Relaxed structures from a DFT study of Co(cyclo[CCHCHCHCH])(CO)2 adsorbed on Co(0001)

They can include metastable forms and reference structures, such as a clean host or a free molecule. Learned potentials proposed many of the starting structures, and made any amorphous part.

A slab (C7Co101H4O2, net moment 162.6 μB), relaxed in rev-vdW-DF2 with the first 50 atoms held:
114
Lattice="12.3913 0 0 -6.1956 10.7311 0 0 0 22.5" pbc="T T F"
Co 0 1.431 6
Co 2.478 1.431 6
Co 4.956 1.431 6
Co 7.435 1.431 6
Co 9.913 1.431 6
Co -1.239 3.577 6
Co 1.239 3.577 6
Co 3.717 3.577 6
Co 6.196 3.577 6
Co 8.674 3.577 6
Co -2.478 5.723 6
Co 0 5.723 6
Co 2.478 5.723 6
Co 4.957 5.723 6
Co 7.435 5.723 6
Co -3.717 7.87 6
Co -1.239 7.87 6
Co 1.239 7.87 6
Co 3.717 7.87 6
Co 6.196 7.87 6
Co -4.957 10.016 6
Co -2.478 10.016 6
Co 0 10.016 6
Co 2.478 10.016 6
Co 4.957 10.016 6
Co 1.239 0.715 8.001
Co 3.717 0.715 8.001
Co 6.196 0.715 8.001
Co 8.674 0.715 8.001
Co 11.152 0.715 8.001
Co 0 2.862 8.001
Co 2.478 2.862 8.001
Co 4.957 2.862 8.001
Co 7.435 2.862 8.001
Co 9.913 2.862 8.001
Co -1.239 5.008 8.001
Co 1.239 5.008 8.001
Co 3.717 5.008 8.001
Co 6.196 5.008 8.001
Co 8.674 5.008 8.001
Co -2.478 7.154 8.001
Co 0 7.154 8.001
Co 2.478 7.154 8.001
Co 4.957 7.154 8.001
Co 7.435 7.154 8.001
Co -3.717 9.3 8.001
Co -1.239 9.3 8.001
Co 1.239 9.3 8.001
Co 3.717 9.3 8.001
Co 6.196 9.3 8.001
Co 4.956 1.431 10.037
Co 7.436 1.435 10.041
Co 9.914 1.406 9.996
Co -1.235 3.592 10.003
Co 1.243 3.599 10.021
Co 3.722 3.578 10.023
Co 6.192 3.584 10.037
Co 8.641 3.59 10.004
Co -2.468 5.707 10.049
Co 2.476 5.733 10.04
Co 4.959 5.732 10.036
Co 7.425 5.729 10.03
Co -3.717 7.867 10.04
Co -1.232 7.854 10.041
Co 6.192 7.879 10.041
Co -2.48 10.014 10.039
Co -0.001 10.014 10.034
Co 2.474 10.012 10.041
Co -0.003 1.421 10.064
Co 2.465 1.423 10.05
Co 0.002 5.723 10.081
Co 1.229 7.855 10.063
Co 3.71 7.875 10.053
Co -4.957 10.025 10.059
Co 4.957 10.028 10.06
Co 9.856 2.836 11.871
Co 0.028 2.867 11.947
Co 2.51 2.87 11.94
Co 3.757 4.999 11.95
Co 3.738 0.713 11.975
Co 6.201 0.721 11.977
Co 8.671 0.699 11.976
Co 4.972 2.856 11.972
Co 1.297 5.003 12.033
Co 6.184 5.019 11.984
Co 8.64 5.023 12.021
Co -2.5 7.138 11.965
Co 2.49 7.152 12.011
Co 4.957 7.163 11.982
Co 7.431 7.153 11.974
Co -3.708 9.288 11.974
Co -1.243 9.306 11.965
Co 1.235 9.313 11.971
Co 3.718 9.317 11.987
Co 6.181 9.293 11.981
Co 1.269 0.697 12.066
Co 11.125 0.751 12.097
Co 7.405 2.852 12.071
Co -1.249 4.984 12.062
Co -0.021 7.179 12.074
C 8.706 3.544 13.273
C -0.155 1.584 13.522
Co -1.42 2.898 13.864
C -0.428 4.528 13.985
C 1.031 4.712 14.029
C -1.009 5.868 14.023
C 1.321 6.126 14.031
C 0.064 6.86 14.084
O 0.775 1.062 14.153
H 1.715 3.95 14.412
H -2.017 6.078 14.389
H 2.27 6.556 14.37
O 9.104 3.505 14.452
H -0.03 7.813 14.61

A slab (C7Co101H4O2, net moment 163.1 μB), relaxed in rev-vdW-DF2 with the first 50 atoms held:
114
Lattice="12.3913 0 0 -6.1956 10.7311 0 0 0 22.5" pbc="T T F"
Co 0 1.431 6
Co 2.478 1.431 6
Co 4.956 1.431 6
Co 7.435 1.431 6
Co 9.913 1.431 6
Co -1.239 3.577 6
Co 1.239 3.577 6
Co 3.717 3.577 6
Co 6.196 3.577 6
Co 8.674 3.577 6
Co -2.478 5.723 6
Co 0 5.723 6
Co 2.478 5.723 6
Co 4.957 5.723 6
Co 7.435 5.723 6
Co -3.717 7.87 6
Co -1.239 7.87 6
Co 1.239 7.87 6
Co 3.717 7.87 6
Co 6.196 7.87 6
Co -4.957 10.016 6
Co -2.478 10.016 6
Co 0 10.016 6
Co 2.478 10.016 6
Co 4.957 10.016 6
Co 1.239 0.715 8.001
Co 3.717 0.715 8.001
Co 6.196 0.715 8.001
Co 8.674 0.715 8.001
Co 11.152 0.715 8.001
Co 0 2.862 8.001
Co 2.478 2.862 8.001
Co 4.957 2.862 8.001
Co 7.435 2.862 8.001
Co 9.913 2.862 8.001
Co -1.239 5.008 8.001
Co 1.239 5.008 8.001
Co 3.717 5.008 8.001
Co 6.196 5.008 8.001
Co 8.674 5.008 8.001
Co -2.478 7.154 8.001
Co 0 7.154 8.001
Co 2.478 7.154 8.001
Co 4.957 7.154 8.001
Co 7.435 7.154 8.001
Co -3.717 9.3 8.001
Co -1.239 9.3 8.001
Co 1.239 9.3 8.001
Co 3.717 9.3 8.001
Co 6.196 9.3 8.001
Co 2.482 1.408 10.02
Co 4.962 1.427 10.026
Co 7.436 1.44 10.032
Co 9.917 1.431 10.025
Co -1.241 3.579 10.04
Co 1.212 3.584 10.013
Co 3.732 3.58 10.008
Co -0.009 5.73 10.037
Co 2.481 5.72 10.037
Co 7.434 5.721 10.047
Co -3.712 7.875 10.032
Co -1.244 7.872 10.039
Co 1.238 7.868 10.039
Co 3.717 7.863 10.033
Co 6.196 7.872 10.029
Co -4.953 10.022 10.028
Co -0.001 10.021 10.041
Co 2.478 10.009 10.031
Co 4.957 10.016 10.032
Co 0.005 1.44 10.056
Co 6.213 3.584 10.063
Co 8.669 3.582 10.053
Co -2.486 5.723 10.055
Co 4.971 5.708 10.056
Co -2.476 10.02 10.058
Co 8.703 0.68 11.946
Co 2.461 2.879 11.911
Co 1.192 0.716 12.042
Co 6.232 0.708 11.966
Co 11.145 0.701 11.974
Co 7.472 2.811 12.044
Co 4.919 2.86 11.989
Co 9.932 2.851 11.965
Co -1.234 5.002 11.981
Co 1.225 5.03 11.972
Co 3.693 5.02 11.988
Co 8.664 5.013 12.011
Co -2.478 7.152 11.973
Co -0.005 7.161 11.973
Co 2.477 7.157 11.976
Co 4.951 7.167 11.962
Co 7.438 7.193 11.95
Co -3.726 9.31 12.034
Co -1.233 9.299 12.026
Co 1.239 9.291 11.973
Co 3.722 9.289 11.975
Co 6.2 9.307 11.967
Co 3.737 0.741 12.086
Co 0.003 2.855 12.083
Co 6.21 5.048 12.083
C 1.304 2.196 13.306
C -2.508 10.056 13.381
C 6.551 2.442 13.935
Co 3.528 2.696 13.937
C 5.337 3.279 13.924
C 7.718 3.288 14.054
C 5.81 4.667 14.065
C 7.25 4.675 14.084
H 6.536 1.392 14.25
O 1.711 2.22 14.489
H 8.669 2.981 14.491
H 5.197 5.474 14.468
H 7.849 5.492 14.492
O -2.463 9.983 14.573

A slab (C7Co101H4O2, net moment 163.2 μB), relaxed in rev-vdW-DF2 with the first 50 atoms held:
114
Lattice="12.3913 0 0 -6.1956 10.7311 0 0 0 22.5" pbc="T T F"
Co 0 1.431 6
Co 2.478 1.431 6
Co 4.956 1.431 6
Co 7.435 1.431 6
Co 9.913 1.431 6
Co -1.239 3.577 6
Co 1.239 3.577 6
Co 3.717 3.577 6
Co 6.196 3.577 6
Co 8.674 3.577 6
Co -2.478 5.723 6
Co 0 5.723 6
Co 2.478 5.723 6
Co 4.957 5.723 6
Co 7.435 5.723 6
Co -3.717 7.87 6
Co -1.239 7.87 6
Co 1.239 7.87 6
Co 3.717 7.87 6
Co 6.196 7.87 6
Co -4.957 10.016 6
Co -2.478 10.016 6
Co 0 10.016 6
Co 2.478 10.016 6
Co 4.957 10.016 6
Co 1.239 0.715 8.001
Co 3.717 0.715 8.001
Co 6.196 0.715 8.001
Co 8.674 0.715 8.001
Co 11.152 0.715 8.001
Co 0 2.862 8.001
Co 2.478 2.862 8.001
Co 4.957 2.862 8.001
Co 7.435 2.862 8.001
Co 9.913 2.862 8.001
Co -1.239 5.008 8.001
Co 1.239 5.008 8.001
Co 3.717 5.008 8.001
Co 6.196 5.008 8.001
Co 8.674 5.008 8.001
Co -2.478 7.154 8.001
Co 0 7.154 8.001
Co 2.478 7.154 8.001
Co 4.957 7.154 8.001
Co 7.435 7.154 8.001
Co -3.717 9.3 8.001
Co -1.239 9.3 8.001
Co 1.239 9.3 8.001
Co 3.717 9.3 8.001
Co 6.196 9.3 8.001
Co -0.012 1.421 10.048
Co 2.473 1.429 10.029
Co 4.96 1.426 10.04
Co 7.437 1.426 10.045
Co -1.236 3.575 10.04
Co 1.239 3.58 10.03
Co 3.728 3.577 10.035
Co 6.204 3.575 10.044
Co 8.673 3.563 10.039
Co -2.48 5.715 10.012
Co -0.003 5.73 10.041
Co 2.484 5.719 10.039
Co 4.97 5.716 10.046
Co 7.435 5.709 10.041
Co -3.713 7.889 10.003
Co -1.224 7.872 10.043
Co 1.237 7.869 10.038
Co 3.713 7.864 10.031
Co 6.188 7.877 10.007
Co -4.961 10.03 10.044
Co 0 10.01 10.05
Co 2.471 10.013 10.04
Co 9.928 1.418 10.063
Co -2.483 10.006 10.052
Co 4.956 10.031 10.055
Co 7.446 7.152 11.946
Co 3.733 0.721 11.957
Co 6.194 0.712 11.982
Co 8.676 0.713 11.981
Co 1.275 0.766 12.011
Co 7.443 2.842 11.989
Co 0.009 2.878 11.968
Co 2.502 2.892 11.951
Co 4.973 2.873 11.977
Co 9.918 2.852 11.973
Co -1.244 4.995 11.963
Co 1.236 5.021 11.974
Co 3.728 5.008 11.983
Co 8.689 4.982 12.017
Co -2.483 7.142 11.951
Co 2.462 7.144 11.974
Co 4.932 7.134 11.951
Co 6.165 9.24 11.978
Co -3.757 9.292 12.034
Co -1.235 9.304 12.048
Co 1.242 9.3 11.986
Co 3.692 9.29 11.962
Co 11.178 0.692 12.114
Co 6.2 4.998 12.1
Co 0.011 7.143 12.086
C 7.422 5.811 13.303
C -1.279 7.724 13.313
C 1.603 0.125 13.917
C -4.884 9.401 13.851
C 0.346 0.858 14.011
Co -3.645 7.882 14.007
C 6.057 9.288 14
C 5.458 10.621 14.063
H 2.53 0.511 14.35
H 0.263 1.856 14.445
H 5.562 8.399 14.4
O 7.71 6.124 14.471
O -1.655 7.789 14.499
H 10.71 0.09 14.577

A slab (C7Co101H4O2, net moment 162.7 μB), relaxed in rev-vdW-DF2 with the first 50 atoms held:
114
Lattice="12.3913 0 0 -6.1956 10.7311 0 0 0 22.5" pbc="T T F"
Co 0 1.431 6
Co 2.478 1.431 6
Co 4.956 1.431 6
Co 7.435 1.431 6
Co 9.913 1.431 6
Co -1.239 3.577 6
Co 1.239 3.577 6
Co 3.717 3.577 6
Co 6.196 3.577 6
Co 8.674 3.577 6
Co -2.478 5.723 6
Co 0 5.723 6
Co 2.478 5.723 6
Co 4.957 5.723 6
Co 7.435 5.723 6
Co -3.717 7.87 6
Co -1.239 7.87 6
Co 1.239 7.87 6
Co 3.717 7.87 6
Co 6.196 7.87 6
Co -4.957 10.016 6
Co -2.478 10.016 6
Co 0 10.016 6
Co 2.478 10.016 6
Co 4.957 10.016 6
Co 1.239 0.715 8.001
Co 3.717 0.715 8.001
Co 6.196 0.715 8.001
Co 8.674 0.715 8.001
Co 11.152 0.715 8.001
Co 0 2.862 8.001
Co 2.478 2.862 8.001
Co 4.957 2.862 8.001
Co 7.435 2.862 8.001
Co 9.913 2.862 8.001
Co -1.239 5.008 8.001
Co 1.239 5.008 8.001
Co 3.717 5.008 8.001
Co 6.196 5.008 8.001
Co 8.674 5.008 8.001
Co -2.478 7.154 8.001
Co 0 7.154 8.001
Co 2.478 7.154 8.001
Co 4.957 7.154 8.001
Co 7.435 7.154 8.001
Co -3.717 9.3 8.001
Co -1.239 9.3 8.001
Co 1.239 9.3 8.001
Co 3.717 9.3 8.001
Co 6.196 9.3 8.001
Co 0.005 1.425 10.044
Co 2.475 1.429 10.043
Co 4.954 1.43 10.043
Co 7.438 1.437 10.044
Co 9.914 1.433 10.039
Co -1.238 3.576 10.039
Co 1.24 3.578 10.037
Co 3.719 3.578 10.037
Co 6.194 3.559 10.014
Co -0.005 5.722 10.039
Co 2.473 5.727 10.026
Co 4.941 5.727 10.026
Co 7.446 5.726 10.01
Co -3.719 7.878 10.03
Co -1.236 7.868 10.032
Co 1.239 7.873 10.042
Co 3.709 7.867 10.038
Co -2.486 10.015 10.038
Co 0.008 10.023 10.033
Co 2.482 10.021 10.038
Co 4.973 10.005 10.048
Co 8.671 3.592 10.062
Co -2.495 5.721 10.065
Co 6.2 7.874 10.053
Co -4.954 10 10.074
Co 6.189 4.991 11.93
Co 1.229 0.714 11.996
Co 3.728 0.73 11.97
Co 6.204 0.726 11.981
Co 8.669 0.722 11.984
Co 11.135 0.725 11.966
Co 0.006 2.866 11.97
Co 2.478 2.87 11.974
Co 4.954 2.855 11.974
Co 7.43 2.865 11.988
Co 9.917 2.859 11.978
Co -1.221 5.01 11.98
Co 1.248 5.007 11.975
Co -2.439 7.178 11.974
Co 0.01 7.153 11.974
Co 2.46 7.157 11.977
Co 4.931 7.167 12.026
Co 7.454 7.151 11.977
Co -3.652 9.321 12.043
Co -1.194 9.321 11.95
Co 1.247 9.309 11.982
Co 3.697 9.308 11.961
Co 3.682 4.995 12.052
Co 8.706 4.988 12.131
Co 6.163 9.317 12.087
C 4.934 5.565 13.282
Co 7.211 5.642 13.944
C 7.443 7.529 13.934
C -3.709 8.306 13.945
C 9 5.116 13.964
C 6.339 8.505 14.021
C -4.028 9.713 14.043
C -5.493 9.834 14.064
H -2.749 7.884 14.265
H 5.357 8.251 14.426
O 5.287 5.676 14.476
H -3.375 10.458 14.503
H -6 10.689 14.515
O -2.642 4.981 14.878

A slab (C7Co101H4O2, net moment 163.2 μB), relaxed in rev-vdW-DF2 with the first 50 atoms held:
114
Lattice="12.3913 0 0 -6.1956 10.7311 0 0 0 22.5" pbc="T T F"
Co 0 1.431 6
Co 2.478 1.431 6
Co 4.956 1.431 6
Co 7.435 1.431 6
Co 9.913 1.431 6
Co -1.239 3.577 6
Co 1.239 3.577 6
Co 3.717 3.577 6
Co 6.196 3.577 6
Co 8.674 3.577 6
Co -2.478 5.723 6
Co 0 5.723 6
Co 2.478 5.723 6
Co 4.957 5.723 6
Co 7.435 5.723 6
Co -3.717 7.87 6
Co -1.239 7.87 6
Co 1.239 7.87 6
Co 3.717 7.87 6
Co 6.196 7.87 6
Co -4.957 10.016 6
Co -2.478 10.016 6
Co 0 10.016 6
Co 2.478 10.016 6
Co 4.957 10.016 6
Co 1.239 0.715 8.001
Co 3.717 0.715 8.001
Co 6.196 0.715 8.001
Co 8.674 0.715 8.001
Co 11.152 0.715 8.001
Co 0 2.862 8.001
Co 2.478 2.862 8.001
Co 4.957 2.862 8.001
Co 7.435 2.862 8.001
Co 9.913 2.862 8.001
Co -1.239 5.008 8.001
Co 1.239 5.008 8.001
Co 3.717 5.008 8.001
Co 6.196 5.008 8.001
Co 8.674 5.008 8.001
Co -2.478 7.154 8.001
Co 0 7.154 8.001
Co 2.478 7.154 8.001
Co 4.957 7.154 8.001
Co 7.435 7.154 8.001
Co -3.717 9.3 8.001
Co -1.239 9.3 8.001
Co 1.239 9.3 8.001
Co 3.717 9.3 8.001
Co 6.196 9.3 8.001
Co -0.016 1.427 10.031
Co 2.482 1.434 10.047
Co 4.964 1.436 10.044
Co 9.91 1.429 10.043
Co -1.236 3.585 10.031
Co 1.245 3.569 10.034
Co 3.724 3.573 10.033
Co 6.196 3.577 10.043
Co 8.672 3.584 10.034
Co 0.006 5.723 10.036
Co 2.482 5.716 10.033
Co 4.958 5.727 10.043
Co 7.429 5.723 10.04
Co -3.717 7.848 10.015
Co -1.241 7.872 10.042
Co 1.24 7.868 10.025
Co 3.718 7.878 10.031
Co 6.194 7.879 10.046
Co -4.964 10.008 10.017
Co -2.469 10.02 10.028
Co 0.001 10.018 10.027
Co 7.444 1.427 10.054
Co -2.475 5.727 10.052
Co 2.49 10.024 10.054
Co 4.954 10.021 10.076
Co 2.458 7.122 11.948
Co 1.234 0.708 11.982
Co 3.744 0.723 12.037
Co 6.201 0.713 11.972
Co 8.684 0.718 12.031
Co 11.139 0.777 12.048
Co 0 2.891 11.955
Co 4.97 2.869 11.98
Co 7.435 2.87 11.976
Co 9.906 2.906 11.951
Co -1.231 5.021 11.981
Co 1.245 4.996 11.977
Co 3.714 4.994 11.974
Co 6.193 5.013 11.983
Co 8.671 5.021 11.982
Co 4.949 7.145 11.971
Co 7.431 7.141 11.974
Co -2.467 7.151 12.008
Co 0.002 7.15 11.971
Co -3.716 9.254 11.952
Co 1.223 9.29 11.954
Co 3.695 9.253 12.038
Co 2.488 2.882 12.061
Co -1.216 9.299 12.055
Co 6.228 9.312 12.073
C 2.378 1.511 13.319
C -2.463 9.223 13.383
C 4.735 9.08 13.921
C 5.821 10.091 13.929
C 3.456 9.764 14.03
Co -4.682 9.868 14.008
C 9.923 0.465 14.054
C 11.351 0.661 14.064
H 4.882 8.062 14.295
H 9.21 1.201 14.439
O 2.287 1.181 14.496
H -0.55 1.551 14.462
H 2.566 9.331 14.491
O -2.797 9.299 14.565
